Relaxed structures: P3221 SiO2(01-11) on Pm-3m RbAu(110)

3 cells of SiO2(01-11) on 4 of RbAu(110), with [11-2-3] along [1-11]; the film is strained by −3.4% and −4.1% in the plane and +1.3% along its normal. The learned potential PET-MAD placed the film on the substrate, for up to three pairs of terminations. DFT then relaxed up to 6 Å on each side of the interface, with the rest of the substrate held and the rest of the film rigid, and the same atoms of each slab alone.

The interface (32 Au, 108 O, 32 Rb and 54 Si atoms), relaxed in r2SCAN+rVV10:
226
Lattice="4.0465 5.7226 0 -12.1395 5.7226 0 0 0 56" pbc="T T F"
Rb -4.05 2.87 7.078
Rb -0.003 2.87 7.078
Rb -8.096 8.593 7.078
Rb -4.05 8.593 7.078
Au -10.124 5.735 7.26
Au -6.077 5.735 7.26
Au -2.031 5.735 7.26
Au 2.016 5.735 7.26
Au -6.072 2.867 9.931
Au -2.025 2.867 9.931
Au 2.021 2.867 9.931
Au -6.072 8.59 9.931
Rb -0.003 0.004 10.01
Rb -8.096 5.726 10.01
Rb -4.049 5.726 10.01
Rb -0.003 5.726 10.01
Rb -4.046 2.861 12.815
Rb 0 2.861 12.815
Au -10.116 5.723 12.815
Au -6.07 5.723 12.815
Au -2.023 5.723 12.815
Au 2.023 5.723 12.815
Rb -8.093 8.584 12.815
Rb -4.047 8.584 12.815
Rb 0 0 15.676
Au -6.07 2.861 15.676
Au -2.023 2.861 15.676
Au 2.023 2.861 15.676
Rb -8.093 5.723 15.676
Rb -4.046 5.723 15.676
Rb 0 5.723 15.676
Au -6.07 8.584 15.676
Rb -4.046 2.861 18.538
Rb 0 2.861 18.538
Au -10.116 5.723 18.538
Au -6.07 5.723 18.538
Au -2.023 5.723 18.538
Au 2.023 5.723 18.538
Rb -8.093 8.584 18.538
Rb -4.047 8.584 18.538
Rb 0 0 21.399
Au -6.07 2.861 21.399
Au -2.023 2.861 21.399
Au 2.023 2.861 21.399
Rb -8.093 5.723 21.399
Rb -4.046 5.723 21.399
Rb 0 5.723 21.399
Au -6.07 8.584 21.399
Au -2.392 5.645 24.184
Au 2.314 6.074 24.206
Rb -4.155 9.003 24.151
Rb 0.118 3.263 24.29
Au -5.671 5.841 24.277
Rb -8.244 8.05 24.316
Rb -4.079 2.775 24.413
Au -11.024 5.57 24.83
Au -2.408 7.326 26.276
Au 2.872 4.551 26.369
Rb -5.412 6.444 27.69
Rb 0.328 1.679 28.04
Rb -8.949 4.44 28.046
Au -5.635 3.181 28.192
Au -8.164 8.802 28.249
Rb -0.51 5.507 28.448
O -1.618 3.27 29.539
O -4.191 7.946 29.48
O -11.061 5.563 29.62
Si -4.94 4.059 30.225
O -4.109 5.433 30.323
Si -7.578 8.062 30.372
O -2.014 6.832 30.643
Si -3.683 6.988 30.599
O 0.656 3.104 30.722
O -6.848 6.634 30.726
O -8.799 4.912 30.762
Si -0.98 3.016 30.929
Si -10.429 4.987 30.926
O -4.121 2.916 31.11
O -9.055 7.881 31.11
O -6.287 4.166 31.18
O 0.412 6.113 31.291
O -6.81 9.17 31.277
Si -7.407 5.288 31.437
Si -0.758 7.252 31.513
O -1.225 1.536 31.647
Si 1.969 3.154 31.634
O 2.549 4.688 31.696
Si 1.854 6.077 31.978
O -4.066 7.367 32.152
O -1.304 3.956 32.255
O -10.696 5.809 32.335
O -7.635 5.381 33.052
O -1.032 7.175 33.116
O 1.568 2.907 33.178
Si -4.109 7.422 33.74
Si -1.406 3.686 33.83
O 1.406 6.329 33.791
Si -10.808 5.503 33.891
O -5.372 4.462 34.022
O -8.116 8.175 34.048
O -2.942 3.587 34.319
Si -6.967 4.547 34.256
O 3.784 5.467 34.297
Si -0.289 6.418 34.296
O -5.635 7.322 34.296
O -3.432 8.746 34.349
O -0.756 2.328 34.433
O -3.362 6.143 34.43
Si -9.675 8.137 34.414
O -6.116 9.845 34.373
O -0.618 4.886 34.572
Si -1.254 0.869 34.819
Si -4.006 4.707 34.802
O -10.125 6.645 34.807
Si -6.709 8.407 34.786
O 2.16 3.396 35.656
O -7.282 5.303 35.656
O -0.538 7.211 35.656
O -1.575 0.752 36.392
O -4.273 4.567 36.392
O -6.971 8.382 36.392
Si 2.008 3.167 37.249
Si -7.434 5.074 37.249
Si -0.69 6.982 37.249
O -1.984 3.921 37.391
O -11.426 5.829 37.391
O -4.682 7.736 37.391
O 0.447 3.079 37.649
O -8.995 4.987 37.649
O -2.251 6.894 37.649
Si -3.558 3.973 37.707
Si 3.186 5.881 37.707
Si -6.256 7.788 37.707
O -6.752 3.714 37.763
O -0.008 5.622 37.763
O -9.45 7.529 37.763
O -4.038 2.472 38.025
O 2.706 4.38 38.025
O -6.736 6.287 38.025
Si -0.607 4.178 38.164
Si -10.049 6.085 38.164
Si -3.304 7.993 38.164
O -1.181 1.034 39.022
O -3.879 4.849 39.022
O -6.577 8.664 39.022
O -0.87 4.112 39.757
O -10.312 6.02 39.757
O -3.568 7.927 39.757
Si -1.333 0.804 40.615
Si -4.031 4.62 40.615
Si -6.729 8.435 40.615
O 1.419 3.466 40.757
O -8.023 5.374 40.757
O -1.278 7.281 40.757
O -5.592 4.532 41.015
O 1.152 6.44 41.015
O -8.289 8.347 41.015
O -3.349 3.259 41.129
Si -0.155 3.518 41.073
O 3.395 5.167 41.129
Si -9.597 5.426 41.073
O -6.047 7.074 41.129
Si -2.853 7.334 41.073
O -0.635 2.017 41.39
O -3.332 5.832 41.39
O -6.03 9.647 41.39
Si -6.645 5.63 41.529
Si 0.099 7.538 41.529
Si -9.343 9.446 41.529
O -0.476 4.394 42.387
O -9.917 6.301 42.387
O -3.173 8.209 42.387
O 2.533 3.657 43.123
O -6.908 5.565 43.123
O -0.164 7.472 43.123
O -1.896 1.04 43.961
Si -0.617 4.14 43.974
O -4.593 4.855 43.961
Si -10.059 6.047 43.974
Si -3.315 7.955 43.974
O -7.291 8.67 43.961
O -2.171 4.054 44.369
Si -6.137 4.947 44.392
O -11.613 5.962 44.369
Si 0.607 6.855 44.392
O -4.869 7.87 44.369
Si -8.835 8.762 44.392
O 0.058 2.768 44.472
O -9.384 4.676 44.472
O -2.639 6.583 44.472
Si -0.573 1.314 44.841
O -6.659 3.452 44.795
Si -3.271 5.129 44.841
O 0.085 5.36 44.795
O -9.357 7.267 44.795
Si -5.969 8.944 44.841
O -3.636 2.036 45.707
O -6.333 5.851 45.707
O -9.031 9.666 45.707
O -0.999 1.215 46.378
O -3.697 5.03 46.378
O -6.394 8.845 46.378
Si -3.956 1.929 47.281
O 1.153 3.698 47.305
O -1.445 4.383 47.297
O -8.288 5.606 47.305
Si -6.654 5.744 47.281
O -10.886 6.291 47.297
O -1.544 7.513 47.305
O -4.142 8.198 47.297
Si -9.351 9.559 47.281
Si 0.023 4.728 47.581
Si -9.418 6.635 47.581
Si -2.674 8.543 47.581
Si -0.317 0.898 47.855
O -6.212 4.286 47.895
Si -3.015 4.713 47.855
O 0.532 6.194 47.895
O -8.91 8.101 47.895
Si -5.712 8.528 47.855
O -3.488 3.152 48.159
O 3.256 5.059 48.159
O -6.185 6.967 48.159
O -0.426 1.997 48.918
O -3.123 5.812 48.918
O -5.821 9.627 48.918

The strained slab of P3221 SiO2(01-11) alone (108 O and 54 Si atoms), relaxed in r2SCAN+rVV10:
162
Lattice="4.0465 5.7226 0 -12.1395 5.7226 0 0 0 33.6" pbc="T T F"
O -4.732 7.248 7.435
O -6.987 9.41 7.423
O -2.563 3.808 7.783
O -7.305 6.521 8.043
O 0.35 3.328 8.152
O -8.499 4.299 8.248
O -5.712 4.404 8.175
O -2.095 7.225 8.164
Si -7.522 8.082 8.277
O -9.168 8.187 8.36
Si -4.092 4.225 8.544
Si -1.241 3.296 8.616
Si -3.712 7.049 8.552
Si -7.132 5.067 8.707
O 0.278 6.214 8.716
Si -5.989 9.848 8.675
Si 1.786 3.352 8.961
O 2.414 4.862 9.05
O -1.403 1.724 9.061
Si -0.902 7.239 9.184
O -3.687 5.551 9.307
Si 1.712 6.227 9.399
O -4.169 2.894 9.45
O -6.559 8.552 9.55
O -10.502 5.416 9.638
O -1.193 4.083 10.027
O -3.807 7.923 9.953
O -7.331 5.122 10.361
O 1.578 3.019 10.545
O -1.212 6.764 10.7
Si -10.798 5.431 11.235
O 1.383 6.366 11.263
Si -4.038 7.523 11.482
Si -1.291 3.68 11.568
O -5.288 4.353 11.554
O 3.767 5.446 11.605
O -8.144 8.154 11.567
Si -6.877 4.494 11.791
Si -9.722 8.201 11.822
Si -0.271 6.311 11.877
O -5.6 7.316 11.885
O -6.125 9.865 11.941
O -0.66 2.255 11.955
O -2.83 3.589 11.99
O -3.347 6.163 12.035
O -10.204 6.685 12.051
Si -1.235 0.81 12.286
Si -3.949 4.706 12.323
Si -6.719 8.401 12.275
O -3.379 8.765 12.254
O -0.434 4.794 12.361
O 2.157 3.408 13.141
O -7.285 5.316 13.141
O -0.541 7.223 13.141
O -1.579 0.764 13.877
O -4.276 4.579 13.877
O -6.974 8.395 13.877
Si 2.005 3.179 14.734
Si -7.437 5.087 14.734
Si -0.693 6.994 14.734
O -1.987 3.933 14.876
O -11.429 5.841 14.876
O -4.685 7.749 14.876
O 0.444 3.092 15.134
O -8.998 4.999 15.134
O -2.254 6.907 15.134
O -6.755 3.726 15.248
Si -3.562 3.986 15.192
O -0.011 5.634 15.248
Si 3.183 5.893 15.192
O -9.453 7.541 15.248
Si -6.259 7.801 15.192
O -4.041 2.485 15.51
O 2.703 4.392 15.51
O -6.739 6.3 15.51
Si -0.61 4.19 15.649
Si -10.052 6.098 15.649
Si -3.307 8.005 15.649
O -1.184 1.046 16.507
O -3.882 4.861 16.507
O -6.58 8.676 16.507
O -0.873 4.125 17.242
O -10.315 6.032 17.242
O -3.571 7.94 17.242
Si -1.336 0.817 18.1
Si -4.034 4.632 18.1
Si -6.731 8.447 18.1
O 1.416 3.479 18.242
O -8.026 5.386 18.242
O -1.282 7.294 18.242
O -5.595 4.545 18.5
O 1.149 6.452 18.5
O -8.292 8.36 18.5
O -3.352 3.272 18.614
Si -0.158 3.531 18.558
O 3.392 5.179 18.614
Si -9.6 5.439 18.558
O -6.05 7.087 18.614
Si -2.856 7.346 18.558
O -0.638 2.03 18.876
O -3.335 5.845 18.876
O -6.033 9.66 18.876
Si -6.648 5.643 19.015
Si 0.096 7.55 19.015
Si -9.346 9.458 19.015
O -0.479 4.406 19.873
O -9.921 6.314 19.873
O -3.176 8.221 19.873
O 2.53 3.67 20.608
O -6.912 5.577 20.608
O -0.167 7.485 20.608
O -1.899 1.052 21.447
O -4.596 4.867 21.447
O -7.294 8.682 21.447
Si -0.62 4.152 21.459
Si -10.062 6.06 21.459
Si -3.318 7.967 21.459
O -2.174 4.067 21.854
Si -6.14 4.959 21.877
O -11.616 5.974 21.854
Si 0.604 6.867 21.877
O -4.872 7.882 21.854
Si -8.838 8.774 21.877
O 0.055 2.781 21.957
O -9.386 4.688 21.957
O -2.642 6.596 21.957
Si -0.576 1.326 22.326
O -6.662 3.465 22.281
Si -3.274 5.141 22.326
O 0.082 5.372 22.281
O -9.36 7.28 22.281
Si -5.972 8.957 22.326
O -3.639 2.049 23.193
O -6.336 5.864 23.193
O -9.034 9.679 23.193
O -1.002 1.227 23.863
O -3.7 5.042 23.863
O -6.397 8.857 23.863
Si -3.959 1.941 24.767
O 1.15 3.711 24.79
O -1.448 4.396 24.782
O -8.291 5.618 24.79
Si -6.657 5.757 24.767
O -10.889 6.303 24.782
O -1.547 7.526 24.79
O -4.145 8.211 24.782
Si -9.354 9.572 24.767
Si 0.02 4.74 25.067
Si -9.421 6.648 25.067
Si -2.677 8.555 25.067
Si -0.32 0.91 25.341
Si -3.018 4.725 25.341
Si -5.715 8.54 25.341
O -6.215 4.298 25.38
O 0.529 6.206 25.38
O -8.913 8.113 25.38
O -3.491 3.164 25.644
O 3.253 5.072 25.644
O -6.188 6.979 25.644
O -0.429 2.009 26.403
O -3.126 5.824 26.403
O -5.824 9.639 26.403
